Relaxed structures from a DFT study of interstitial H in amorphous Ga2O3

They can include metastable forms and reference structures, such as a clean host or a free molecule. Learned potentials proposed many of the starting structures, and made any amorphous part.

A periodic cell (Ga72HO108, charge +1), relaxed in HSE06:
181
Lattice="12.8044 0 0 0 12.8044 0 0 0 12.8044" pbc="T T T"
O 8.518 9.376 0.053
O 0.144 11.786 0.053
Ga 8.011 1.92 0.224
O 10.281 12.141 0.179
O 6.247 1.344 0.284
Ga 2.907 7.696 0.338
O 11.556 2.099 0.381
O 5.367 11.113 0.428
Ga 1.855 12.649 0.457
Ga 11.71 0.286 0.796
O 3.7 2.505 0.798
O 4.35 6.417 0.833
O 11.769 8.868 0.752
Ga 8.747 11.158 0.751
Ga 9.918 8.644 1.07
O 4.035 8.966 1.144
Ga 7.269 5.039 1.164
O 2.454 11.002 1.248
Ga 12.565 7.348 1.455
O 1.58 7.457 1.55
Ga 5.325 2.31 1.636
O 0.966 3.378 1.725
O 6.858 6.692 1.852
O 8.513 1.696 1.994
O 5.904 4.067 2.016
Ga 5.132 7.653 2.008
O 7.452 11.774 2.03
O 1.965 0.722 2.082
O 9.688 10.214 2.156
Ga 5.938 10.747 2.15
O 8.858 4.683 2.353
O 11.727 5.855 2.388
Ga 2.431 2.471 2.504
O 12.11 0.239 2.603
O 6.358 9.032 2.643
O 9.493 7.642 2.732
Ga 0.305 4.673 2.778
Ga 2.974 10.585 2.904
Ga 7.688 7.809 3.011
O 5.743 1.215 3.061
Ga 10.043 5.922 3.122
Ga 7.589 0.468 3.191
Ga 9.018 3.042 3.151
Ga 4.707 4.876 3.24
O 4.608 11.388 3.281
O 3.575 3.523 3.373
O 12.755 8.265 3.396
O 1.591 5.804 3.497
Ga 1.705 7.657 3.468
O 4.624 6.729 3.624
Ga 0.937 0.255 3.658
O 3.029 8.917 3.743
O 9.373 12.607 3.801
Ga 9.56 10.762 3.863
Ga 10.955 0.702 3.968
O 10.507 2.495 4.13
O 1.79 11.437 4.087
O 1.842 1.712 4.374
O 0.161 3.876 4.399
O 7.811 2.395 4.474
Ga 5.002 12.785 4.482
O 6.811 12.467 4.738
O 5.775 4.441 4.805
O 10.055 5.211 4.802
O 7.441 7.228 4.755
Ga 12.169 9.159 4.843
O 10.976 10.56 5.011
O 12.341 0.263 5.115
O 8.235 10.135 5.059
Ga 3.974 8.021 5.157
Ga 6.075 2.698 5.309
Ga 1.206 5.523 5.279
Ga 11.494 3.788 5.494
O 4.777 1.464 5.603
Ga 6.308 5.972 5.603
O 2.071 7.224 5.581
O 5.532 9.221 5.552
Ga 7.285 8.744 5.83
Ga 2.116 10.854 5.814
Ga 1.576 2.627 5.925
O 10.893 8.254 5.96
O 0.742 9.525 5.987
Ga 8.724 2.11 6.096
Ga 7.737 11.702 6.131
O 3.938 11.872 6.085
O 2.282 4.385 6.225
O 12.398 5.534 6.179
Ga 9.183 5.127 6.424
O 4.861 6.797 6.363
O 8.911 0.366 6.495
O 3.195 9.413 6.529
O 9.906 3.409 6.61
O 12.655 2.799 6.729
Ga 12.354 12.397 6.802
O 7.13 2.698 6.92
O 7.521 5.605 6.934
Ga 10.447 9.82 6.919
Ga 4.861 10.279 6.936
Ga 11.566 6.907 6.983
O 1.337 11.966 7.103
Ga 3.982 0.629 7.22
O 2.604 1.877 7.342
Ga 1.651 8.341 7.253
O 6.311 11.387 7.348
O 7.755 8.291 7.546
O 8.942 10.884 7.493
O 10.158 6.003 7.722
O 11.738 10.907 7.662
O 11.199 0.659 7.842
Ga 2.705 5.176 7.819
Ga 4.66 7.349 8.116
O 0.004 7.681 8.058
O 2.859 6.953 8.201
Ga 9.537 12.621 8.24
O 5.382 0.926 8.416
Ga 11.959 2.25 8.363
O 3.924 4.011 8.529
O 5.043 9.069 8.516
Ga 6.829 2.045 8.613
Ga 7.638 6.671 8.648
H 0.563 4.343 8.684
O 10.341 9.149 8.754
Ga 1.747 11.3 8.827
O 1.85 9.439 8.94
O 3.229 12.379 8.922
O 7.957 0.577 9.034
Ga 2.391 2.632 9.04
O 1.456 4.397 9.035
Ga 8.474 9.441 8.955
O 5.785 6.251 9.103
Ga 6.51 12.14 9.09
O 0.714 1.801 9.317
O 10.873 3.342 9.328
Ga 10.237 5.047 9.361
O 8.41 5.205 9.498
Ga 11.464 10.656 9.516
Ga 5.268 4.494 9.624
Ga 12.285 7.806 9.845
O 7.08 10.446 9.793
O 6.668 3.333 9.915
O 9.964 11.708 9.875
O 0.329 11.752 9.916
O 8.206 7.89 10.013
O 11.169 6.387 10.253
Ga 5.597 9.418 10.32
Ga 3.821 0.301 10.508
O 3.422 2.15 10.533
O 1.027 7.05 10.522
Ga 2.421 8.552 10.515
Ga 0.254 0.625 10.686
O 5.557 12.534 10.668
O 11.296 1.026 10.765
O 12.063 9.422 10.779
O 3.924 9.884 10.895
Ga 7.889 4.447 11.136
Ga 9.67 0.034 11.33
Ga 10.809 2.77 11.394
O 4.719 4.699 11.362
Ga 0.754 5.445 11.4
O 3.439 7.239 11.39
O 12.386 3.914 11.47
O 9.81 4.445 11.518
O 9.098 1.798 11.59
O 6.054 8.194 11.621
Ga 5.146 6.503 11.929
Ga 7.915 7.8 11.853
Ga 3.527 3.414 12.011
Ga 10.741 5.96 12.042
O 3.116 12.262 11.965
O 7.084 5.963 12.064
O 8.001 12.172 12.135
O 1.157 1.304 12.164
O 1.94 4.268 12.155
O 1.761 9.23 12.169
Ga 0.068 9.952 12.427
Ga 6.228 12.451 12.359
O 12.413 6.212 12.743
Ga 3.65 10.481 12.658
Ga 0.474 2.942 12.787
O 7.592 3.667 12.79
O 9.527 7.09 12.781

A periodic cell (Ga72HO108, charge +1), relaxed in r2SCAN:
181
Lattice="12.8044 0 0 0 12.8044 0 0 0 12.8044" pbc="T T T"
O 12.277 6.398 0.007
O 8.49 9.409 0.019
H 12.738 5.555 0.092
Ga 7.981 1.882 0.189
O 10.271 12.165 0.185
O 6.206 1.315 0.278
Ga 2.856 7.614 0.303
O 11.58 2.156 0.362
O 5.339 11.068 0.419
Ga 1.855 12.641 0.439
Ga 8.73 11.183 0.749
Ga 11.713 0.321 0.764
O 3.696 2.486 0.793
O 4.332 6.362 0.809
O 11.75 8.931 0.776
Ga 9.889 8.663 1.028
Ga 7.258 5.03 1.113
O 3.988 8.91 1.093
O 2.411 10.971 1.227
Ga 5.326 2.309 1.635
O 1.552 7.405 1.558
Ga 12.522 7.476 1.627
O 1.01 3.432 1.679
O 6.853 6.692 1.813
O 8.504 1.689 1.962
O 5.904 4.067 2.002
Ga 5.117 7.638 1.961
O 7.423 11.793 2.02
O 1.961 0.715 2.066
O 9.651 10.213 2.143
Ga 5.924 10.747 2.149
O 8.864 4.673 2.269
O 11.753 5.859 2.444
Ga 2.442 2.464 2.486
O 12.111 0.252 2.575
O 6.333 9.024 2.627
O 9.498 7.639 2.697
Ga 0.324 4.656 2.812
Ga 2.948 10.59 2.89
Ga 7.681 7.809 2.982
O 5.735 1.241 3.085
Ga 9.016 3.046 3.113
Ga 10.023 5.906 3.083
Ga 7.581 0.484 3.194
Ga 4.699 4.879 3.215
O 4.583 11.402 3.261
O 3.579 3.514 3.375
O 12.798 8.284 3.411
O 1.628 5.77 3.52
Ga 1.762 7.622 3.481
O 4.61 6.734 3.596
Ga 0.933 0.258 3.651
O 3.049 8.925 3.729
Ga 9.554 10.762 3.849
O 9.362 12.607 3.777
Ga 10.95 0.694 3.949
O 10.499 2.489 4.111
O 1.754 11.419 4.074
O 1.89 1.678 4.373
O 7.82 2.376 4.441
O 0.188 3.784 4.386
Ga 4.98 12.78 4.488
O 9.983 5.151 4.743
O 7.445 7.218 4.73
O 6.798 12.458 4.734
O 5.782 4.435 4.772
Ga 12.176 9.185 4.849
O 10.985 10.587 4.986
O 12.339 0.277 5.103
Ga 4.01 8.045 5.14
O 8.247 10.129 5.053
Ga 6.07 2.683 5.268
Ga 1.229 5.523 5.305
Ga 11.496 3.756 5.466
O 5.544 9.247 5.523
O 4.764 1.466 5.607
Ga 6.307 5.96 5.584
O 2.076 7.231 5.567
Ga 7.29 8.734 5.812
Ga 2.115 10.861 5.807
Ga 1.576 2.621 5.909
O 10.881 8.263 5.926
O 12.346 5.552 6.041
O 0.743 9.527 5.997
Ga 8.743 2.096 6.067
Ga 7.738 11.698 6.125
O 3.927 11.87 6.061
O 2.273 4.374 6.25
O 4.873 6.811 6.341
Ga 9.157 5.101 6.383
O 8.946 0.349 6.469
O 3.2 9.411 6.521
O 9.917 3.399 6.615
O 12.65 2.776 6.703
Ga 12.35 12.44 6.809
O 7.14 2.681 6.883
O 7.505 5.585 6.928
Ga 11.559 6.9 6.935
Ga 10.432 9.827 6.896
Ga 4.86 10.276 6.935
O 1.33 11.973 7.097
Ga 3.973 0.629 7.216
Ga 1.658 8.32 7.239
O 2.581 1.856 7.346
O 6.309 11.38 7.339
O 7.767 8.28 7.526
O 8.93 10.881 7.495
O 11.712 10.934 7.641
O 10.147 5.994 7.666
O 11.214 0.7 7.87
Ga 2.674 5.126 7.883
O 0.007 7.634 8.027
Ga 4.658 7.321 8.106
O 2.853 6.932 8.203
Ga 9.562 12.626 8.234
O 5.385 0.908 8.41
Ga 12.02 2.306 8.374
O 4.015 3.98 8.419
O 5.048 9.049 8.498
Ga 6.835 2.029 8.577
Ga 7.644 6.663 8.633
O 10.349 9.129 8.726
Ga 1.744 11.272 8.809
O 1.822 9.404 8.922
Ga 8.476 9.437 8.941
O 3.252 12.318 8.889
O 7.968 0.563 9.018
Ga 2.379 2.626 9.044
O 1.494 4.339 9.096
O 5.799 6.25 9.111
Ga 6.517 12.126 9.083
O 0.721 1.761 9.347
Ga 10.242 5.028 9.282
O 10.884 3.329 9.376
O 8.423 5.189 9.481
Ga 11.462 10.623 9.499
Ga 5.29 4.468 9.576
Ga 12.294 7.761 9.823
O 7.084 10.433 9.793
O 6.688 3.303 9.893
O 0.327 11.704 9.911
O 9.966 11.688 9.874
O 8.204 7.884 9.998
O 11.115 6.387 10.203
Ga 5.589 9.407 10.303
Ga 3.82 0.257 10.479
O 3.464 2.105 10.499
O 1.011 6.954 10.502
Ga 2.421 8.501 10.479
Ga 0.252 0.571 10.699
Ga 1.002 5.107 10.723
O 5.55 12.482 10.659
O 11.303 1.013 10.802
O 12.052 9.373 10.767
O 3.9 9.85 10.864
Ga 7.88 4.404 11.109
Ga 9.667 0.033 11.315
O 4.737 4.661 11.323
Ga 10.8 2.777 11.397
O 3.426 7.179 11.351
O 12.369 4.084 11.536
O 9.087 1.801 11.56
O 9.776 4.418 11.568
O 6.032 8.184 11.62
Ga 7.89 7.804 11.834
Ga 5.14 6.468 11.897
O 3.098 12.222 11.938
Ga 3.577 3.349 11.976
O 1.973 4.199 12.027
O 7.083 5.945 12.036
Ga 10.677 5.968 11.963
O 1.741 9.174 12.139
O 7.985 12.207 12.137
O 1.167 1.31 12.154
Ga 0.065 9.946 12.398
Ga 6.196 12.419 12.36
Ga 3.618 10.424 12.639
Ga 0.515 2.973 12.745
O 9.501 7.117 12.738
O 7.514 3.624 12.752
O 0.136 11.8 12.797

A periodic cell (Ga72HO108, charge +1), relaxed in HSE06:
181
Lattice="12.8044 0 0 0 12.8044 0 0 0 12.8044" pbc="T T T"
O 12.251 6.365 0.014
O 8.491 9.402 0.024
O 0.135 11.775 0.022
H 12.686 5.51 0.075
Ga 7.992 1.905 0.207
O 10.272 12.165 0.189
O 6.23 1.321 0.282
Ga 2.856 7.628 0.299
O 11.59 2.139 0.361
O 5.357 11.087 0.426
Ga 1.852 12.627 0.44
Ga 8.737 11.172 0.746
Ga 11.717 0.309 0.77
O 3.709 2.48 0.78
O 4.327 6.373 0.798
O 11.743 8.903 0.765
Ga 9.883 8.654 1.03
Ga 7.255 5.027 1.124
O 3.997 8.911 1.083
O 2.437 10.973 1.235
Ga 5.324 2.303 1.64
O 1.552 7.401 1.553
Ga 12.526 7.461 1.621
O 1.009 3.433 1.679
O 6.842 6.682 1.816
O 8.5 1.697 1.98
O 5.909 4.058 2.008
Ga 5.11 7.633 1.959
O 7.439 11.777 2.024
O 1.95 0.716 2.06
O 9.656 10.203 2.144
Ga 5.932 10.744 2.151
O 8.861 4.668 2.289
O 11.755 5.86 2.449
Ga 2.435 2.461 2.481
O 12.108 0.257 2.582
O 6.335 9.017 2.613
O 9.482 7.623 2.686
Ga 0.325 4.657 2.811
Ga 2.958 10.597 2.901
Ga 7.671 7.797 2.977
O 5.741 1.208 3.061
Ga 9.006 3.046 3.136
Ga 10.027 5.901 3.085
Ga 7.583 0.471 3.185
Ga 4.706 4.87 3.223
O 3.599 3.493 3.347
O 4.597 11.393 3.27
O 12.8 8.285 3.407
O 1.62 5.774 3.521
Ga 1.759 7.623 3.474
Ga 0.93 0.259 3.65
O 4.603 6.723 3.586
O 3.049 8.921 3.719
Ga 9.552 10.761 3.847
O 9.367 12.605 3.781
Ga 10.95 0.696 3.954
O 10.49 2.485 4.121
O 1.771 11.431 4.082
O 1.864 1.694 4.364
O 0.174 3.803 4.387
O 7.807 2.397 4.462
Ga 4.999 12.786 4.481
O 9.992 5.162 4.749
O 7.432 7.229 4.726
O 6.81 12.463 4.734
O 5.772 4.441 4.791
Ga 12.178 9.176 4.852
O 10.977 10.564 4.983
O 12.334 0.258 5.103
Ga 4.002 8.05 5.137
O 8.243 10.135 5.053
Ga 6.073 2.701 5.308
Ga 1.224 5.53 5.304
Ga 11.493 3.766 5.47
O 5.537 9.249 5.524
O 4.779 1.465 5.602
Ga 6.309 5.969 5.587
O 2.077 7.236 5.557
Ga 7.283 8.743 5.806
Ga 2.113 10.863 5.813
Ga 1.569 2.625 5.908
O 10.897 8.264 5.943
O 0.747 9.525 5.994
Ga 8.737 2.106 6.077
O 12.352 5.559 6.053
Ga 7.74 11.706 6.127
O 3.93 11.875 6.07
O 2.258 4.377 6.252
O 4.877 6.826 6.331
Ga 9.17 5.113 6.386
O 8.933 0.364 6.48
O 3.198 9.415 6.515
O 9.912 3.407 6.608
O 12.645 2.776 6.697
Ga 12.348 12.436 6.812
O 7.141 2.689 6.906
O 7.518 5.601 6.916
Ga 10.431 9.833 6.894
Ga 4.859 10.281 6.929
Ga 11.569 6.903 6.951
O 1.324 11.963 7.103
Ga 3.979 0.632 7.212
Ga 1.662 8.322 7.238
O 2.587 1.859 7.338
O 6.31 11.38 7.337
O 7.754 8.286 7.518
O 8.932 10.893 7.486
O 11.709 10.934 7.642
O 10.161 5.989 7.671
O 11.212 0.699 7.864
Ga 2.675 5.116 7.884
O 0.014 7.644 8.039
Ga 4.652 7.325 8.094
O 2.854 6.923 8.181
Ga 9.559 12.629 8.235
O 5.388 0.905 8.405
Ga 12.013 2.306 8.366
O 4.023 3.986 8.412
O 5.032 9.052 8.497
Ga 6.831 2.029 8.594
Ga 7.638 6.669 8.629
O 10.326 9.149 8.72
Ga 1.739 11.275 8.815
O 1.84 9.406 8.928
Ga 8.462 9.44 8.927
O 3.238 12.328 8.901
O 7.963 0.565 9.02
Ga 2.377 2.613 9.04
O 1.511 4.327 9.105
O 5.795 6.254 9.088
Ga 6.515 12.129 9.079
O 0.716 1.755 9.331
Ga 10.24 5.029 9.29
O 10.894 3.337 9.37
O 8.424 5.204 9.48
Ga 11.448 10.615 9.495
Ga 5.289 4.48 9.571
Ga 12.325 7.744 9.839
O 7.072 10.432 9.778
O 6.69 3.322 9.89
O 0.321 11.703 9.914
O 9.973 11.703 9.873
O 8.192 7.892 9.988
O 11.114 6.395 10.199
Ga 5.585 9.405 10.295
Ga 3.819 0.252 10.486
O 3.46 2.099 10.493
O 1.021 6.925 10.515
Ga 2.436 8.528 10.491
Ga 0.241 0.575 10.683
Ga 1.007 5.084 10.731
O 5.555 12.497 10.66
O 11.299 1.02 10.8
O 12.062 9.367 10.754
O 3.909 9.861 10.88
Ga 7.878 4.423 11.108
Ga 9.668 0.033 11.324
O 4.724 4.67 11.31
O 3.431 7.201 11.348
Ga 10.806 2.777 11.4
O 12.377 4.062 11.541
O 9.781 4.424 11.544
O 9.098 1.797 11.586
O 6.032 8.182 11.603
Ga 7.884 7.81 11.824
Ga 10.658 5.984 11.95
Ga 5.135 6.473 11.896
Ga 3.583 3.343 11.969
O 1.973 4.169 12.024
O 7.072 5.949 12.031
O 3.109 12.226 11.951
O 1.153 1.286 12.148
O 1.73 9.166 12.142
O 7.994 12.184 12.13
Ga 0.057 9.934 12.397
Ga 6.214 12.431 12.356
Ga 0.519 2.951 12.747
O 9.483 7.12 12.727
Ga 3.647 10.439 12.654
O 7.538 3.643 12.755

A periodic cell (Ga72HO108, charge +1), relaxed in r2SCAN:
181
Lattice="12.8044 0 0 0 12.8044 0 0 0 12.8044" pbc="T T T"
O 8.412 9.329 0.095
O 0.172 11.634 0.104
O 10.274 11.799 0.12
Ga 7.929 1.914 0.229
O 6.13 1.423 0.294
Ga 2.823 7.664 0.273
Ga 12.78 2.438 0.462
O 5.352 11.112 0.458
Ga 1.817 12.608 0.464
O 3.589 2.497 0.711
O 4.273 6.382 0.682
O 11.728 8.911 0.831
Ga 8.645 11.089 0.779
O 4.023 8.9 1.021
Ga 9.877 8.602 1.063
Ga 11.643 12.527 1.076
O 11.41 1.525 1.185
Ga 7.276 5.028 1.16
O 2.515 11.03 1.293
Ga 12.533 7.334 1.454
O 1.563 7.516 1.566
Ga 5.168 2.359 1.713
O 1.013 3.422 1.663
O 6.84 6.715 1.75
Ga 5.089 7.599 1.912
O 8.408 1.692 2.006
O 5.89 4.093 1.989
O 1.727 0.724 2.085
O 7.409 11.742 2.083
O 9.607 10.159 2.2
Ga 5.894 10.736 2.2
O 8.822 4.671 2.358
O 11.704 5.85 2.457
Ga 2.335 2.421 2.554
O 6.267 8.998 2.645
Ga 0.297 4.689 2.742
O 9.452 7.61 2.728
O 12.06 12.368 2.871
O 5.674 1.149 3.039
Ga 7.642 7.814 2.97
Ga 2.969 10.588 2.957
Ga 8.976 3.019 3.146
Ga 10.005 5.902 3.142
Ga 7.531 0.465 3.207
O 3.765 3.294 3.206
Ga 4.7 4.837 3.252
O 12.764 8.257 3.435
O 4.597 11.371 3.363
O 1.643 5.761 3.458
O 4.592 6.681 3.544
Ga 1.716 7.643 3.462
Ga 0.885 0.17 3.737
O 3.075 8.891 3.697
O 9.331 12.613 3.796
Ga 10.948 0.66 3.914
Ga 9.576 10.773 3.886
O 10.47 2.45 4.123
O 1.809 11.417 4.145
O 0.17 3.781 4.32
O 1.886 1.647 4.388
Ga 4.982 0.026 4.514
O 7.774 2.403 4.503
O 7.416 7.233 4.726
O 5.736 4.442 4.826
O 9.983 5.129 4.8
Ga 12.18 9.204 4.845
O 6.79 12.5 4.794
Ga 4.009 8.078 5.137
O 8.253 10.156 5.093
O 10.991 10.622 5.068
O 12.322 0.448 5.18
Ga 1.218 5.533 5.247
Ga 6.078 2.741 5.444
Ga 11.485 3.776 5.41
O 5.563 9.268 5.545
Ga 6.309 5.973 5.603
O 2.071 7.228 5.55
O 4.762 1.506 5.662
Ga 7.309 8.745 5.821
Ga 1.566 2.619 5.904
O 10.871 8.284 5.935
Ga 2.124 10.882 5.876
O 12.358 5.553 5.995
O 0.742 9.566 6.014
Ga 8.771 2.073 6.069
O 2.339 4.353 6.075
O 3.922 11.907 6.144
Ga 7.743 11.704 6.157
O 4.863 6.836 6.335
O 8.955 0.333 6.513
Ga 9.169 5.06 6.462
O 3.219 9.404 6.497
O 9.958 3.36 6.638
O 12.672 2.865 6.704
Ga 12.299 12.478 6.817
O 7.515 5.619 6.931
Ga 11.566 6.891 6.891
Ga 10.479 9.84 6.938
Ga 4.873 10.318 6.936
O 7.213 2.702 6.966
O 1.306 12.081 7.074
Ga 1.651 8.327 7.217
Ga 3.977 0.691 7.277
O 2.588 1.96 7.396
O 6.324 11.412 7.382
O 7.782 8.319 7.547
Ga 3.048 5.074 7.594
O 8.957 10.874 7.56
O 10.186 5.991 7.689
O 11.73 10.979 7.7
O 11.189 0.732 7.927
O 4.563 4.136 7.939
O 0.002 7.671 7.964
Ga 4.678 7.389 8.109
O 2.903 6.884 8.168
Ga 11.924 2.383 8.299
Ga 9.538 12.643 8.291
O 5.395 0.954 8.466
O 5.041 9.118 8.508
Ga 7.645 6.725 8.641
Ga 6.851 2.068 8.65
O 10.419 9.139 8.784
O 1.851 9.564 8.836
Ga 1.699 11.412 8.784
O 3.211 12.442 8.914
Ga 8.515 9.473 8.976
O 7.964 0.593 9.076
Ga 2.232 2.656 9.083
O 2.027 4.519 9.087
Ga 6.514 12.161 9.127
O 5.814 6.375 9.179
O 0.586 1.922 9.39
O 10.858 3.394 9.364
Ga 10.218 5.136 9.384
O 8.375 5.214 9.425
Ga 5.364 4.521 9.485
Ga 11.482 10.727 9.565
Ga 12.185 7.875 9.733
O 7.105 10.472 9.838
O 9.959 11.739 9.931
O 0.322 11.838 9.932
O 6.689 3.328 9.986
O 8.233 7.923 10.023
O 11.17 6.449 10.233
O 1.057 7.338 10.335
Ga 5.617 9.434 10.306
Ga 2.385 8.755 10.444
Ga 3.808 0.31 10.517
O 3.364 2.155 10.481
Ga 2.044 5.828 10.462
Ga 0.217 0.689 10.744
O 5.533 12.515 10.705
O 12.087 9.453 10.775
O 3.921 9.878 10.887
O 11.281 1.031 11.004
Ga 7.899 4.466 11.108
O 4.513 4.716 11.134
Ga 10.709 2.839 11.238
O 3.333 7.124 11.183
Ga 9.687 0.029 11.443
O 9.804 4.549 11.418
O 9.092 1.821 11.63
O 6.005 8.181 11.595
O 1.897 4.524 11.809
Ga 5.137 6.466 11.809
Ga 3.412 3.38 11.949
H 0.936 4.234 11.909
Ga 7.892 7.765 11.854
O 12.193 3.606 12.025
O 7.017 5.94 11.982
Ga 10.876 5.978 12.05
O 3.08 12.246 11.955
O 1.796 9.219 12.188
O 1.092 1.282 12.259
O 7.965 12.305 12.266
Ga 0.045 9.837 12.447
Ga 6.16 12.511 12.426
O 9.517 7.069 12.744
Ga 3.654 10.465 12.678
O 7.649 3.694 12.779
O 12.461 6.319 12.758

A periodic cell (Ga72HO108, charge +1), relaxed in HSE06:
181
Lattice="12.8044 0 0 0 12.8044 0 0 0 12.8044" pbc="T T T"
O 8.416 9.318 0.094
O 0.171 11.611 0.136
O 10.276 11.807 0.131
Ga 7.941 1.941 0.247
O 6.159 1.417 0.303
Ga 2.827 7.67 0.274
Ga 12.792 2.435 0.452
O 5.36 11.125 0.463
Ga 1.816 12.59 0.47
O 3.612 2.5 0.692
O 4.276 6.388 0.675
O 11.723 8.884 0.816
Ga 8.652 11.074 0.772
O 4.03 8.896 1.018
Ga 9.873 8.59 1.061
Ga 11.645 12.536 1.079
O 11.415 1.529 1.153
Ga 7.284 5.015 1.185
O 2.531 11.021 1.3
Ga 12.538 7.313 1.425
O 1.561 7.492 1.558
Ga 5.17 2.351 1.71
O 1.004 3.409 1.679
O 6.836 6.699 1.751
Ga 5.086 7.589 1.914
O 8.41 1.696 2.021
O 5.899 4.078 2
O 1.746 0.714 2.089
O 7.419 11.728 2.08
O 9.606 10.144 2.199
Ga 5.901 10.729 2.196
O 8.832 4.657 2.372
O 11.714 5.849 2.445
Ga 2.328 2.414 2.563
O 6.273 8.989 2.627
O 9.439 7.59 2.713
Ga 0.302 4.688 2.751
O 12.062 12.408 2.874
O 5.681 1.136 3.028
Ga 7.635 7.798 2.965
Ga 2.977 10.593 2.967
Ga 10.018 5.895 3.132
Ga 7.534 0.451 3.193
Ga 8.982 3.01 3.169
O 3.769 3.284 3.182
Ga 4.706 4.825 3.253
O 12.768 8.271 3.438
O 4.609 11.367 3.366
O 1.631 5.771 3.472
O 4.587 6.665 3.531
Ga 1.707 7.648 3.452
Ga 0.886 0.171 3.74
O 3.07 8.887 3.693
O 9.332 12.604 3.8
Ga 9.565 10.763 3.882
Ga 10.943 0.649 3.952
O 10.474 2.44 4.135
O 1.824 11.429 4.156
O 0.16 3.802 4.332
O 1.855 1.668 4.383
Ga 5 0.028 4.507
O 7.774 2.426 4.522
O 7.401 7.241 4.722
O 5.726 4.443 4.835
O 10.001 5.141 4.796
O 6.802 12.506 4.788
Ga 12.182 9.204 4.852
Ga 3.989 8.089 5.146
O 8.244 10.162 5.095
O 10.978 10.605 5.057
O 12.325 0.42 5.194
Ga 1.212 5.547 5.258
Ga 11.482 3.784 5.42
Ga 6.077 2.748 5.456
O 5.551 9.272 5.548
Ga 6.303 5.977 5.601
O 2.068 7.238 5.557
O 4.772 1.5 5.657
Ga 7.295 8.753 5.813
Ga 1.555 2.63 5.909
Ga 2.121 10.888 5.886
O 12.361 5.561 6.017
O 10.884 8.291 5.95
O 0.744 9.572 6.019
Ga 8.758 2.088 6.086
O 2.32 4.361 6.089
Ga 7.745 11.715 6.158
O 3.921 11.909 6.157
O 4.865 6.852 6.324
Ga 9.177 5.08 6.449
O 8.945 0.351 6.521
O 3.214 9.412 6.498
O 9.946 3.377 6.63
O 12.663 2.862 6.705
Ga 12.307 12.479 6.839
O 7.525 5.633 6.914
Ga 11.571 6.901 6.906
Ga 10.472 9.85 6.936
Ga 4.872 10.325 6.934
O 7.2 2.705 6.979
O 1.305 12.07 7.094
Ga 1.651 8.336 7.222
Ga 3.976 0.693 7.275
O 2.589 1.965 7.392
O 6.323 11.42 7.377
O 7.771 8.326 7.537
O 8.953 10.89 7.549
Ga 3.041 5.073 7.602
O 10.19 5.994 7.685
O 11.722 10.981 7.699
O 11.185 0.734 7.926
O 4.561 4.152 7.941
O 0.002 7.686 7.976
Ga 4.677 7.395 8.095
O 2.909 6.882 8.159
Ga 11.925 2.38 8.304
Ga 9.532 12.649 8.293
O 5.391 0.954 8.463
O 5.028 9.122 8.504
Ga 7.646 6.734 8.633
Ga 6.84 2.07 8.66
O 10.391 9.164 8.778
O 1.864 9.562 8.85
Ga 1.699 11.407 8.802
O 3.198 12.45 8.929
Ga 8.498 9.48 8.96
O 7.955 0.597 9.073
Ga 2.234 2.649 9.083
O 2.038 4.512 9.098
Ga 6.509 12.167 9.124
O 5.818 6.382 9.154
O 0.589 1.913 9.383
O 10.864 3.399 9.359
Ga 10.219 5.133 9.374
O 8.381 5.231 9.425
Ga 5.371 4.539 9.477
Ga 11.462 10.716 9.559
Ga 12.213 7.858 9.75
O 7.087 10.473 9.819
O 0.312 11.833 9.935
O 9.96 11.751 9.929
O 6.695 3.349 9.976
O 8.219 7.935 10.011
O 11.161 6.455 10.22
O 1.076 7.321 10.333
Ga 5.61 9.431 10.297
Ga 3.804 0.306 10.528
O 3.36 2.149 10.482
Ga 2.061 5.816 10.476
Ga 2.389 8.75 10.455
Ga 0.205 0.686 10.737
O 5.534 12.53 10.707
O 12.09 9.446 10.764
O 3.921 9.869 10.901
O 11.271 1.033 10.984
Ga 7.901 4.485 11.105
O 4.509 4.727 11.119
Ga 10.715 2.836 11.235
O 3.334 7.123 11.19
O 9.809 4.543 11.409
Ga 9.687 0.026 11.451
O 6.005 8.18 11.579
O 9.102 1.814 11.659
O 1.9 4.508 11.807
Ga 5.14 6.471 11.812
Ga 7.889 7.768 11.838
Ga 3.426 3.381 11.938
H 0.941 4.215 11.892
O 12.214 3.586 12.001
O 7.013 5.948 11.965
Ga 10.858 5.987 12.03
O 3.083 12.239 11.964
O 1.784 9.203 12.191
O 7.973 12.267 12.249
O 1.078 1.25 12.26
Ga 0.039 9.829 12.445
Ga 6.18 12.513 12.42
O 12.443 6.298 12.739
O 9.509 7.068 12.729
Ga 3.672 10.47 12.686
O 7.66 3.714 12.78
